Relaxed structures: Fm-3m Xe(111) on Cmcm La3TaO7(110)

6 cells of Xe(111) on 2 of La3TaO7(110), with [1-21] along [001]; the film is strained by +3.8% and +3.4% in the plane and −1.3% along its normal. The learned potential PET-MAD placed the film on the substrate, for up to three pairs of terminations. DFT then relaxed up to 6 Å on each side of the interface, with the rest of the substrate held and the rest of the film rigid, and the same atoms of each slab alone.

The interface (La36O84Ta12Xe36), relaxed in r2SCAN+rVV10:
168
Lattice="0 7.7489 0 -13.4709 0 0 0 0 53.76" pbc="T T F"
O -11.168 1.428 6.925
O -4.432 1.428 6.925
La -12.294 0.002 7.933
La -5.559 0.002 7.933
La -9.464 2.03 8.185
La -2.728 2.03 8.185
O -7.25 1.352 8.566
O -0.514 1.352 8.566
O -10.121 7.594 8.968
O -3.386 7.594 8.968
O -9.819 4.165 9.076
O -3.084 4.165 9.076
O -10.868 1.977 10.399
O -4.133 1.977 10.399
O -12.438 7.422 10.429
O -5.702 7.422 10.429
O -12.45 4.251 10.594
O -5.714 4.251 10.594
La -7.663 5.769 10.619
La -0.927 5.769 10.619
Ta -10.549 3.9 10.824
Ta -3.813 3.9 10.824
Ta -10.497 0.011 10.874
Ta -3.762 0.011 10.874
La -6.824 1.972 10.883
La -0.088 1.972 10.883
O -8.585 0.261 11.271
O -1.85 0.261 11.271
O -8.544 3.628 11.333
O -1.809 3.628 11.333
O -10.226 5.852 11.269
O -3.49 5.852 11.269
O -10.893 0.291 12.776
O -4.158 0.291 12.776
O -10.804 3.633 12.799
O -4.069 3.633 12.799
O -7.34 5.842 12.825
O -0.605 5.842 12.825
O -7.106 1.937 13.239
O -0.371 1.937 13.239
La -11.779 5.812 13.433
La -5.043 5.812 13.433
La -8.416 0 13.89
La -1.681 0 13.89
La -8.416 3.875 13.89
La -1.681 3.875 13.89
La -11.789 1.937 14.346
La -5.054 1.937 14.346
O -9.726 5.812 14.54
O -2.991 5.812 14.54
O -9.511 1.937 14.86
O -2.776 1.937 14.86
O -12.675 4.141 15.075
O -5.939 4.141 15.075
O -12.675 7.482 15.075
O -5.939 7.482 15.075
O -13.321 1.937 16.606
O -6.585 1.937 16.606
O -8.247 4.141 16.63
O -1.511 4.141 16.63
O -8.247 7.482 16.63
O -1.511 7.482 16.63
La -10.105 5.812 16.845
La -3.369 5.812 16.845
Ta -13.048 0 17.011
Ta -6.312 0 17.011
Ta -13.048 3.875 17.011
Ta -6.312 3.875 17.011
La -9.255 1.937 17.177
La -2.52 1.937 17.177
O -11.113 0.267 17.392
O -4.378 0.267 17.392
O -11.113 3.608 17.392
O -4.378 3.608 17.392
O -12.775 5.812 17.416
O -6.039 5.812 17.416
O -13.421 0.267 18.947
O -6.685 0.267 18.947
O -13.421 3.608 18.947
O -6.685 3.608 18.947
O -9.849 5.812 19.163
O -3.113 5.812 19.163
O -9.633 1.937 19.482
O -2.898 1.937 19.482
La -7.571 5.812 19.677
La -0.835 5.812 19.677
La -10.944 0 20.133
La -4.208 0 20.133
La -10.944 3.875 20.133
La -4.208 3.875 20.133
La -7.581 1.937 20.589
La -0.846 1.937 20.589
O -12.298 5.772 20.848
O -5.566 5.768 20.854
O -12.021 1.967 21.207
O -5.284 1.966 21.204
O -8.556 7.506 21.236
O -1.832 7.506 21.234
O -8.467 4.171 21.273
O -1.719 4.174 21.28
O -10.823 7.495 22.656
O -4.091 7.495 22.656
O -9.128 1.972 22.769
O -2.391 1.974 22.778
O -10.779 4.119 22.799
O -4.038 4.12 22.793
Ta -8.818 0.014 23.197
Ta -2.087 0.007 23.196
Ta -8.868 3.879 23.169
Ta -2.127 3.878 23.174
La -12.555 5.829 23.154
La -5.822 5.825 23.162
O -0.193 0.365 23.443
La -11.688 1.857 23.42
La -4.949 1.862 23.411
O -6.924 0.368 23.461
O -6.929 3.545 23.633
O -0.187 3.553 23.647
O -8.503 5.85 23.641
O -1.761 5.853 23.647
O -9.638 0.289 24.921
O -2.904 0.288 24.927
O -9.237 3.73 25.096
O -2.499 3.748 25.099
O -5.4 5.236 25.488
O -12.136 5.31 25.501
La -9.91 5.917 25.855
La -3.21 5.916 25.872
La -7.077 3.847 26.112
La -0.341 3.917 26.121
Xe -13.296 0.494 27.034
O -8.181 5.321 27.132
O -1.489 5.355 27.171
Xe -3.739 2.527 28.016
Xe -5.483 6.662 28.947
Xe -11.644 3.71 29.097
Xe -9.84 7.433 29.351
Xe -7.517 2.999 29.638
Xe -3.107 0.767 32.368
Xe -0.843 4.68 32.441
Xe -12.112 0.842 32.643
Xe -9.821 4.635 32.749
Xe -5.23 4.59 32.704
Xe -7.5 0.552 32.82
Xe -9.798 1.997 36.146
Xe -5.308 1.997 36.146
Xe -0.818 1.997 36.146
Xe -12.043 5.872 36.146
Xe -7.553 5.872 36.146
Xe -3.063 5.872 36.146
Xe -12.043 3.289 39.634
Xe -7.553 3.289 39.634
Xe -3.063 3.289 39.634
Xe -9.798 7.163 39.634
Xe -5.308 7.163 39.634
Xe -0.818 7.163 39.634
Xe -12.059 0.688 43.208
Xe -7.569 0.688 43.208
Xe -3.078 0.688 43.208
Xe -9.814 4.563 43.208
Xe -5.324 4.563 43.208
Xe -0.833 4.563 43.208
Xe -9.79 2.018 46.773
Xe -5.3 2.018 46.773
Xe -0.809 2.018 46.773
Xe -12.035 5.892 46.773
Xe -7.545 5.892 46.773
Xe -3.054 5.892 46.773

The strained slab of Fm-3m Xe(111) alone (Xe36), relaxed in r2SCAN+rVV10:
36
Lattice="0 7.7489 0 -13.4709 0 0 0 0 32" pbc="T T F"
Xe -12.036 3.304 7.115
Xe -7.545 3.304 7.115
Xe -3.055 3.304 7.115
Xe -9.79 7.179 7.115
Xe -5.3 7.179 7.115
Xe -0.81 7.179 7.115
Xe -12.064 0.735 10.681
Xe -7.574 0.735 10.681
Xe -3.084 0.735 10.681
Xe -9.819 4.61 10.681
Xe -5.329 4.61 10.681
Xe -0.839 4.61 10.681
Xe -9.801 2.019 14.257
Xe -5.31 2.019 14.257
Xe -0.82 2.019 14.257
Xe -12.046 5.893 14.257
Xe -7.555 5.893 14.257
Xe -3.065 5.893 14.257
Xe -12.046 3.31 17.745
Xe -7.555 3.31 17.745
Xe -3.065 3.31 17.745
Xe -9.801 7.184 17.745
Xe -5.31 7.184 17.745
Xe -0.82 7.184 17.745
Xe -12.061 0.71 21.32
Xe -7.571 0.71 21.32
Xe -3.081 0.71 21.32
Xe -9.816 4.584 21.32
Xe -5.326 4.584 21.32
Xe -0.836 4.584 21.32
Xe -9.792 2.039 24.885
Xe -5.302 2.039 24.885
Xe -0.811 2.039 24.885
Xe -12.037 5.914 24.885
Xe -7.547 5.914 24.885
Xe -3.057 5.914 24.885

The interface (La36O84Ta12Xe36), relaxed in r2SCAN+rVV10:
168
Lattice="0 7.7489 0 -13.4709 0 0 0 0 51.84" pbc="T T F"
La -12.542 7.46 6.657
La -5.806 7.46 6.657
O -7.102 5.897 6.945
O -0.366 5.897 6.945
O -7.123 1.553 7.147
O -0.387 1.553 7.147
La -9.271 2.221 7.189
La -2.535 2.221 7.189
O -10.286 0.122 7.457
O -3.55 0.122 7.457
O -10.578 4.067 7.525
O -3.842 4.067 7.525
La -7.648 5.717 9.13
La -0.913 5.717 9.13
O -12.449 7.399 9.077
O -5.714 7.399 9.077
O -10.97 1.979 9.198
O -4.234 1.979 9.198
O -8.654 3.411 9.25
O -1.919 3.411 9.25
Ta -10.69 3.961 9.42
Ta -3.955 3.961 9.42
Ta -10.513 0.047 9.457
Ta -3.777 0.047 9.457
La -6.746 1.91 9.538
La -0.011 1.91 9.538
O -8.613 0.313 9.726
O -1.878 0.313 9.726
O -12.562 4.203 9.655
O -5.826 4.203 9.655
O -10.191 5.848 9.75
O -3.456 5.848 9.75
O -10.864 0.252 11.376
O -4.128 0.252 11.376
O -10.579 3.675 11.429
O -3.843 3.675 11.429
O -7.368 5.85 11.528
O -0.632 5.85 11.528
O -7.106 1.937 11.875
O -0.371 1.937 11.875
La -11.779 5.812 12.069
La -5.043 5.812 12.069
La -8.416 0 12.526
La -1.681 0 12.526
La -8.416 3.875 12.526
La -1.681 3.875 12.526
La -11.789 1.937 12.982
La -5.054 1.937 12.982
O -9.726 5.812 13.177
O -2.991 5.812 13.177
O -9.511 1.937 13.496
O -2.776 1.937 13.496
O -12.675 4.141 13.711
O -5.939 4.141 13.711
O -12.675 7.482 13.711
O -5.939 7.482 13.711
O -13.321 1.937 15.242
O -6.585 1.937 15.242
O -8.247 4.141 15.266
O -1.511 4.141 15.266
O -8.247 7.482 15.266
O -1.511 7.482 15.266
La -10.105 5.812 15.481
La -3.369 5.812 15.481
Ta -13.048 0 15.647
Ta -6.312 0 15.647
Ta -13.048 3.875 15.647
Ta -6.312 3.875 15.647
La -9.255 1.937 15.813
La -2.52 1.937 15.813
O -11.113 0.267 16.028
O -4.378 0.267 16.028
O -11.113 3.608 16.028
O -4.378 3.608 16.028
O -12.775 5.812 16.052
O -6.039 5.812 16.052
O -13.421 0.267 17.583
O -6.685 0.267 17.583
O -13.421 3.608 17.583
O -6.685 3.608 17.583
O -9.849 5.812 17.799
O -3.113 5.812 17.799
O -9.633 1.937 18.118
O -2.898 1.937 18.118
La -7.571 5.812 18.313
La -0.835 5.812 18.313
La -10.944 0 18.769
La -4.208 0 18.769
La -10.944 3.875 18.769
La -4.208 3.875 18.769
La -7.581 1.937 19.225
La -0.846 1.937 19.225
O -12.281 5.81 19.485
O -5.539 5.802 19.49
O -11.991 1.968 19.773
O -5.25 1.984 19.785
O -8.495 4.139 19.914
O -1.788 4.12 19.924
O -8.773 7.545 19.857
O -2.036 7.544 19.862
O -9.183 1.978 21.529
O -2.448 1.968 21.56
O -10.761 4.181 21.555
O -6.823 0.343 21.664
O -0.091 0.346 21.683
O -4.01 4.204 21.669
Ta -8.868 3.92 21.826
Ta -2.11 3.901 21.843
La -12.619 5.806 21.789
La -5.906 5.796 21.79
Ta -8.7 0.084 21.867
Ta -1.967 0.065 21.881
O -10.721 7.316 22.006
O -3.993 7.308 21.991
O -1.665 5.838 22.111
O -8.417 5.856 22.124
La -11.718 1.855 22.185
La -4.989 1.852 22.199
O -6.928 3.525 22.238
O -0.168 3.525 22.235
O -8.848 0.225 23.767
O -2.128 0.156 23.779
O -9.114 3.971 23.819
O -2.316 3.95 23.862
La -3.37 6.017 24.106
O -12.209 5.444 24.16
O -5.542 5.425 24.178
La -10.061 6.09 24.157
O -12.252 2.022 24.406
O -5.581 2 24.397
La -0.076 3.616 24.649
La -6.881 3.589 24.653
Xe -7.35 7.141 26.869
Xe -9.873 3.292 27.147
Xe -11.952 7.383 27.222
Xe -2.809 7.437 27.455
Xe -4.728 3.529 27.592
Xe -0.614 3.503 28.163
Xe -9.564 0.852 30.822
Xe -7.336 4.737 30.845
Xe -5.141 0.837 30.93
Xe -0.565 0.674 31.088
Xe -11.635 4.764 31.091
Xe -2.938 4.789 31.202
Xe -11.814 2.121 34.514
Xe -7.324 2.121 34.514
Xe -2.833 2.121 34.514
Xe -9.569 5.995 34.514
Xe -5.078 5.995 34.514
Xe -0.588 5.995 34.514
Xe -9.569 3.412 38.002
Xe -5.078 3.412 38.002
Xe -0.588 3.412 38.002
Xe -11.814 7.287 38.002
Xe -7.324 7.287 38.002
Xe -2.833 7.287 38.002
Xe -9.584 0.812 41.576
Xe -5.094 0.812 41.576
Xe -0.604 0.812 41.576
Xe -11.829 4.687 41.576
Xe -7.339 4.687 41.576
Xe -2.849 4.687 41.576
Xe -11.805 2.141 45.141
Xe -7.315 2.141 45.141
Xe -2.825 2.141 45.141
Xe -9.56 6.016 45.141
Xe -5.07 6.016 45.141
Xe -0.58 6.016 45.141
